Relaxed structures: P63/mmc Co(10-11) on P-6m2 WC(10-11)

4 cells of Co(10-11) on 4 of WC(10-11), with [01-1-1] along [1-210]; the film is strained by +1.7% and −3.3% in the plane and +0.9% along its normal. The learned potential PET-MAD placed the film on the substrate, for up to three pairs of terminations. DFT then relaxed up to 6 Å on each side of the interface, with the rest of the substrate held and the rest of the film rigid, and the same atoms of each slab alone.

The interface (C28Co56W28), relaxed in r2SCAN+rVV10:
112
Lattice="-5.8098 0 0 0 -7.5774 0 0 0 38.4" pbc="T T F"
C -2.908 -4.632 6.571
C -0.003 -4.632 6.571
C -4.36 -0.844 6.571
C -1.455 -0.844 6.571
W -4.355 -6.181 6.857
W -1.45 -6.181 6.857
W -5.808 -2.392 6.857
W -2.903 -2.392 6.857
C -2.905 -6.72 8.414
C -0.001 -6.72 8.414
C -4.358 -2.931 8.414
C -1.453 -2.931 8.414
W -2.906 -4.554 8.706
W -0.001 -4.554 8.706
W -4.358 -0.765 8.706
W -1.453 -0.765 8.706
C -4.359 -5.065 10.309
C -1.454 -5.065 10.309
C -2.906 -1.276 10.309
C -0.001 -1.276 10.309
W -2.905 -6.676 10.613
W 0 -6.676 10.613
W -4.357 -2.887 10.613
W -1.452 -2.887 10.613
C -4.357 -7.184 12.192
C -1.453 -7.184 12.192
C -2.905 -3.395 12.192
C 0 -3.395 12.192
W -4.357 -5.011 12.505
W -1.453 -5.011 12.505
W -2.905 -1.223 12.505
W 0 -1.223 12.505
C -2.906 -5.519 14.075
C -0.003 -5.52 14.075
C -4.356 -1.728 14.078
C -1.454 -1.728 14.078
W -4.36 -7.134 14.384
W -1.456 -7.135 14.382
W -2.904 -3.349 14.381
W -0.001 -3.347 14.383
C -4.356 -3.854 15.945
C -1.454 -3.849 15.958
C -2.907 -0.066 15.959
C -0.009 -0.05 15.95
W -2.911 -5.471 16.275
W -0.011 -5.47 16.276
W -4.348 -1.685 16.273
W -1.454 -1.684 16.28
C -1.481 -5.954 17.843
C -2.895 -2.186 17.792
C -4.378 -6 17.857
C -5.78 -2.189 17.852
W -4.388 -3.825 18.11
W -1.486 -3.784 18.145
W -5.803 -0.01 18.097
W -2.884 -0.007 18.141
Co -5.051 -1.924 19.822
Co -4.523 -6.237 19.949
Co -1.736 -5.766 19.851
Co -3.336 -4.089 20.285
Co -0.008 -4.233 20.366
Co -1.609 -2.469 20.417
Co -0.897 -0.222 20.368
Co -3.168 -0.68 20.499
Co -0.433 -6.144 21.983
Co -3.459 -2.447 22.042
Co -4.905 -0.481 21.987
Co -2.864 -6.547 22.089
Co -1.852 -4.288 22.063
Co -5.792 -2.754 22.244
Co -4.376 -4.727 22.286
Co -1.513 -0.953 22.453
Co -4.745 -6.523 23.918
Co -0.367 -4.603 23.923
Co -1.846 -2.741 23.941
Co -3.326 -0.799 23.894
Co -1.349 -6.879 24.172
Co -2.82 -5.027 24.163
Co -4.261 -3.117 24.21
Co -5.715 -1.23 24.221
Co -3.201 -6.831 25.803
Co -4.653 -4.937 25.803
Co -0.296 -3.043 25.803
Co -1.748 -1.148 25.803
Co -5.608 -7.2 26.12
Co -1.251 -5.306 26.12
Co -2.704 -3.411 26.12
Co -4.156 -1.517 26.12
Co -1.67 -7.149 27.704
Co -3.122 -5.254 27.704
Co -4.575 -3.36 27.704
Co -0.217 -1.466 27.704
Co -4.077 -7.518 28.021
Co -5.53 -5.623 28.021
Co -1.173 -3.729 28.021
Co -2.625 -1.834 28.021
Co -0.139 -7.466 29.605
Co -1.591 -5.572 29.605
Co -3.044 -3.678 29.605
Co -4.496 -1.783 29.605
Co -3.999 -5.941 29.922
Co -5.451 -4.046 29.922
Co -1.094 -2.152 29.922
Co -2.546 -0.258 29.922
Co -0.06 -5.889 31.506
Co -1.513 -3.995 31.506
Co -2.965 -2.101 31.506
Co -4.418 -0.206 31.506
Co -2.468 -6.258 31.822
Co -3.92 -4.364 31.822
Co -5.373 -2.469 31.822
Co -1.015 -0.575 31.822

The strained slab of P63/mmc Co(10-11) alone (Co56), relaxed in r2SCAN+rVV10:
56
Lattice="-5.8098 0 0 0 -7.5774 0 0 0 25.6" pbc="T T F"
Co -2.033 -5.937 6.984
Co -3.486 -4.042 6.984
Co -4.938 -2.148 6.984
Co -0.581 -0.254 6.984
Co -4.512 -6.358 7.232
Co -0.155 -4.464 7.232
Co -1.607 -2.57 7.232
Co -3.06 -0.675 7.232
Co -0.485 -6.234 8.863
Co -1.938 -4.34 8.863
Co -3.39 -2.446 8.863
Co -4.843 -0.551 8.863
Co -2.925 -6.628 9.108
Co -4.377 -4.733 9.108
Co -0.02 -2.839 9.108
Co -1.472 -0.945 9.108
Co -4.754 -6.545 10.749
Co -0.397 -4.651 10.749
Co -1.849 -2.757 10.749
Co -3.301 -0.862 10.749
Co -1.389 -6.945 11.037
Co -2.841 -5.05 11.037
Co -4.294 -3.156 11.037
Co -5.746 -1.262 11.037
Co -3.244 -6.882 12.642
Co -4.696 -4.988 12.642
Co -0.339 -3.094 12.642
Co -1.791 -1.199 12.642
Co -5.651 -7.251 12.958
Co -1.294 -5.357 12.958
Co -2.747 -3.462 12.958
Co -4.199 -1.568 12.958
Co -1.713 -7.2 14.542
Co -3.165 -5.305 14.542
Co -4.618 -3.411 14.542
Co -0.26 -1.517 14.542
Co -4.12 -7.569 14.859
Co -5.573 -5.674 14.859
Co -1.216 -3.78 14.859
Co -2.668 -1.885 14.859
Co -0.182 -7.517 16.443
Co -1.634 -5.623 16.443
Co -3.087 -3.729 16.443
Co -4.539 -1.834 16.443
Co -4.042 -5.992 16.76
Co -5.494 -4.097 16.76
Co -1.137 -2.203 16.76
Co -2.589 -0.308 16.76
Co -0.103 -5.94 18.344
Co -1.556 -4.046 18.344
Co -3.008 -2.152 18.344
Co -4.461 -0.257 18.344
Co -2.511 -6.309 18.661
Co -3.963 -4.415 18.661
Co -5.416 -2.52 18.661
Co -1.058 -0.626 18.661
